Relaxed surfaces of V3GaO (Cmcm)

Miller indices refer to the conventional cell with roughly a = 3.0 Å, b = 10.1 Å, c = 7.9 Å. A slab's termination, or an adsorbate's site, needn't be the most stable one. Unless it was free, the lattice is the bulk crystal's, which may come from another functional.

A (130) slab (10 Ga, 10 O and 30 V atoms), relaxed in r2SCAN:
50
Lattice="6.7644 0 0 0 8.2205 0 0 0 24.404" pbc="T T F"
Ga 1.941 6.165 7.268
O 4.847 0.042 7.61
O 4.847 4.069 7.61
V 0.03 4.456 7.728
V 0.03 7.875 7.728
V 4.636 6.165 7.753
Ga 0.972 2.055 7.867
V 2.922 0.373 8.013
V 5.152 2.055 8.023
V 2.922 3.737 8.013
Ga 6.694 6.165 9.633
V 4.687 4.477 9.695
V 4.687 7.854 9.695
V 2.928 2.055 9.947
V 2.555 6.165 9.937
O 2.716 0.02 9.984
V 0.735 0.421 10.05
V 0.735 3.69 10.05
O 2.716 4.09 9.984
Ga 5.505 2.055 10.492
Ga 4.748 6.165 11.749
V 2.729 4.497 11.982
V 2.729 7.834 11.982
O 0.771 0 12.202
V 0.868 2.055 12.168
O 0.771 4.11 12.202
V 0.673 6.165 12.236
V 5.576 0.386 12.422
V 5.576 3.724 12.422
Ga 3.558 2.055 12.655
Ga 2.801 6.165 13.913
O 5.589 4.13 14.42
V 0.806 4.531 14.354
V 0.806 7.8 14.354
O 5.589 8.201 14.42
V 5.751 2.055 14.467
V 5.378 6.165 14.457
V 3.618 0.367 14.709
V 3.618 3.744 14.709
Ga 1.612 2.055 14.771
V 5.384 4.483 16.391
V 3.153 6.165 16.381
V 5.384 7.847 16.391
Ga 0.568 6.165 16.537
V 1.51 0.346 16.676
V 3.669 2.055 16.651
V 1.51 3.765 16.676
O 3.458 4.152 16.794
O 3.458 8.179 16.794
Ga 6.365 2.055 17.136

A (131) slab (10 Ga, 10 O and 30 V atoms, net moment 0.8 μB), relaxed in r2SCAN with the first 20 atoms held:
50
Lattice="6.7644 0 0 1.998 8.5203 0 0 0 25.0934" pbc="T T F"
V 7.603 8.131 10.366
V 0.773 2.063 10.737
Ga 3.521 8.031 10.734
O 5.537 1.61 10.848
V 3.536 1.156 10.959
Ga 2.787 3.709 10.962
V 5.469 3.609 11.329
V 7.538 5.241 11.603
O 5.537 5.575 11.928
V 3.536 5.91 12.254
V 5.605 7.542 12.527
V 5.54 1.474 12.898
Ga 8.287 7.442 12.895
O 3.539 1.021 13.009
V 1.538 0.567 13.12
Ga 0.789 3.12 13.123
V 3.471 3.02 13.491
V 5.54 4.652 13.764
O 3.539 4.986 14.09
V 1.538 5.321 14.416
V 4.689 6.489 7.561
O 2.821 6.998 7.621
V 7.653 7.119 8.049
V 1.078 0.225 8.442
Ga 3.675 0.178 8.386
O 0.824 2.219 8.593
V 2.78 2.553 8.703
Ga 4.748 4.222 8.748
V 5.654 1.739 8.878
V 7.395 4.175 9.209
V 2.761 5.84 9.379
O 7.516 6.14 9.77
V 5.507 6.474 9.98
V 3.681 6.922 14.765
Ga 6.312 6.84 14.997
O 1.586 0.505 15.117
V 3.602 0.845 15.161
Ga 5.578 2.552 15.18
V 8.363 8.483 15.311
V 1.428 2.517 15.785
V 3.58 4.073 15.961
O 1.54 4.468 16.295
V 6.319 4.696 16.443
V 1.734 6.415 16.708
V 1.438 0.147 17.028
V 6.25 8.039 17.242
Ga 4.423 6.228 17.327
O 8.244 8.267 17.441
V 5.828 1.726 17.464
Ga 3.288 1.908 17.621

A (110) slab (8 Ga, 8 O and 24 V atoms), relaxed in r2SCAN:
40
Lattice="5.2666 0 0 0 8.2205 0 0 0 25.3038" pbc="T T F"
Ga 1.901 2.055 7.384
V 0.923 4.465 7.527
V 0.923 7.866 7.527
V 4.643 2.055 8.254
O 4.469 4.121 8.361
O 4.469 8.21 8.361
V 4.264 6.165 8.48
V 2.715 0.41 9.232
V 2.715 3.701 9.232
Ga 1.745 6.165 9.256
V 5.258 4.511 10.242
V 5.258 7.819 10.242
Ga 1.006 2.055 10.359
V 3.682 2.055 11.115
O 3.574 0.003 11.225
O 3.574 4.107 11.225
V 3.474 6.165 11.312
Ga 0.876 6.165 12.068
V 1.873 0.407 12.197
V 1.873 3.703 12.197
V 4.383 4.517 13.106
V 4.383 7.813 13.106
Ga 0.113 2.055 13.235
V 2.783 2.055 13.991
O 2.683 4.113 14.078
O 2.683 8.218 14.078
V 2.575 6.165 14.188
Ga 5.25 6.165 14.944
V 0.999 0.401 15.061
V 0.999 3.709 15.061
Ga 4.512 2.055 16.047
V 3.541 4.52 16.071
V 3.541 7.811 16.071
V 1.992 2.055 16.823
O 1.788 0.01 16.942
O 1.788 4.1 16.942
V 1.613 6.165 17.049
V 0.067 0.355 17.776
V 0.067 3.755 17.776
Ga 4.355 6.165 17.919

A (001) slab (4 Ga, 4 O and 12 V atoms, net moment 0.4 μB), relaxed in r2SCAN with the first 7 atoms held:
20
Lattice="3.0017 0 0 1.5008 5.0482 0 0 0 29.354" pbc="T T F"
O 0 0 11.798
V 3.002 3.706 12.207
V 3.002 0.091 13.854
Ga 1.501 2.346 13.854
V 3.002 3.706 15.5
O 0 0 15.909
V 1.501 1.343 16.317
V 3.027 3.707 7.448
O 3.01 0.044 7.581
V 1.484 1.319 8.124
V 4.44 4.966 9.718
Ga 2.981 2.695 9.78
V 1.493 1.341 11.414
Ga 3.001 2.703 17.959
V 1.498 4.948 17.96
V 1.5 1.369 19.629
O 1.501 5.045 20.007
V 3.002 3.685 20.451
V 3.002 0.237 21.995
Ga 1.501 2.447 22.223

A (130) slab (8 Ga, 8 O and 24 V atoms), relaxed in RPBE:
40
Lattice="6.7578 0 0 0 8.1767 0 0 0 22.1612" pbc="T T F"
Ga 2.043 6.132 7.048
O 4.955 0.051 7.568
O 4.955 4.037 7.568
Ga 1.117 2.044 7.702
V 0.139 4.478 7.786
V 0.139 7.787 7.786
V 4.659 6.132 7.904
V 3.009 0.274 8.03
V 3.009 3.815 8.03
V 5.32 2.044 8.112
V 4.73 4.339 9.675
V 2.497 6.132 9.667
Ga 6.698 6.132 9.722
V 4.73 7.926 9.675
V 2.975 2.044 9.829
V 0.787 0.459 9.935
V 0.787 3.629 9.935
O 2.76 4.119 10.017
O 2.76 8.146 10.017
Ga 5.621 2.044 10.587
Ga 4.859 6.132 11.575
O 0.962 0.031 12.144
O 0.962 4.058 12.144
V 2.936 4.548 12.227
V 2.936 7.717 12.227
V 0.748 6.132 12.332
Ga 3.782 2.044 12.439
V 5.75 0.251 12.486
V 1.226 2.044 12.495
V 5.75 3.838 12.486
V 5.16 6.132 14.05
V 0.713 4.362 14.132
V 0.713 7.903 14.132
V 5.821 2.044 14.257
V 3.584 0.39 14.376
V 3.584 3.699 14.376
Ga 2.605 6.132 14.459
O 5.525 4.139 14.593
O 5.525 8.126 14.593
Ga 1.679 2.044 15.113

A (130) slab with H added as an adsorbate (8 Ga, 1 H, 8 O and 24 V atoms), relaxed in RPBE with the first 20 atoms held:
41
Lattice="6.7578 0 0 0 8.1767 0 0 0 22.1612" pbc="T T F"
Ga 2.043 6.132 5.798
O 4.955 0.051 6.318
O 4.955 4.037 6.318
Ga 1.117 2.044 6.452
V 0.139 4.478 6.536
V 0.139 7.787 6.536
V 4.659 6.132 6.654
V 3.009 0.274 6.78
V 3.009 3.815 6.78
V 5.32 2.044 6.862
V 4.73 4.339 8.425
V 2.497 6.132 8.417
V 4.73 7.926 8.425
Ga 6.698 6.132 8.472
V 2.975 2.044 8.579
V 0.787 0.459 8.685
V 0.787 3.629 8.685
O 2.76 4.119 8.767
O 2.76 8.146 8.767
Ga 5.621 2.044 9.337
Ga 4.87 6.133 10.326
O 0.966 0.041 10.895
O 0.967 4.048 10.896
V 2.937 4.541 10.965
V 2.936 7.724 10.965
V 0.748 6.133 11.075
Ga 3.787 2.043 11.161
V 5.746 0.292 11.268
V 1.264 2.044 11.257
V 5.746 3.797 11.268
V 5.145 6.131 12.791
V 0.712 4.34 12.879
V 0.712 7.921 12.879
V 5.763 2.043 13.096
V 3.569 0.422 13.159
V 3.568 3.665 13.159
Ga 2.598 6.131 13.171
O 5.528 4.183 13.34
O 5.527 8.08 13.338
Ga 1.564 2.043 13.887
H 4.099 2.043 14.006

A (130) slab with H added as an adsorbate (8 Ga, 1 H, 8 O and 24 V atoms), relaxed in RPBE with the first 20 atoms held:
41
Lattice="6.7578 0 0 0 8.1767 0 0 0 22.1612" pbc="T T F"
Ga 2.043 6.132 5.798
O 4.955 0.051 6.318
O 4.955 4.037 6.318
Ga 1.117 2.044 6.452
V 0.139 4.478 6.536
V 0.139 7.787 6.536
V 4.659 6.132 6.654
V 3.009 0.274 6.78
V 3.009 3.815 6.78
V 5.32 2.044 6.862
V 4.73 4.339 8.425
V 2.497 6.132 8.417
V 4.73 7.926 8.425
Ga 6.698 6.132 8.472
V 2.975 2.044 8.579
V 0.787 0.459 8.685
V 0.787 3.629 8.685
O 2.76 4.119 8.767
O 2.76 8.146 8.767
Ga 5.621 2.044 9.337
Ga 4.857 6.136 10.323
O 0.966 0.027 10.92
O 0.964 4.062 10.894
V 2.941 4.53 10.967
V 2.935 7.724 10.989
V 0.741 6.137 11.085
V 5.758 0.262 11.237
Ga 3.783 2.03 11.197
V 5.747 3.828 11.222
V 1.219 2.043 11.254
V 5.186 6.155 12.793
V 0.699 4.397 12.87
V 0.757 7.891 12.906
V 5.828 2.045 12.994
V 3.611 3.695 13.12
V 3.568 0.376 13.162
Ga 2.634 6.093 13.183
O 5.53 4.148 13.327
O 5.529 8.133 13.339
Ga 1.659 2.16 13.873
H 2.028 0.27 14.179
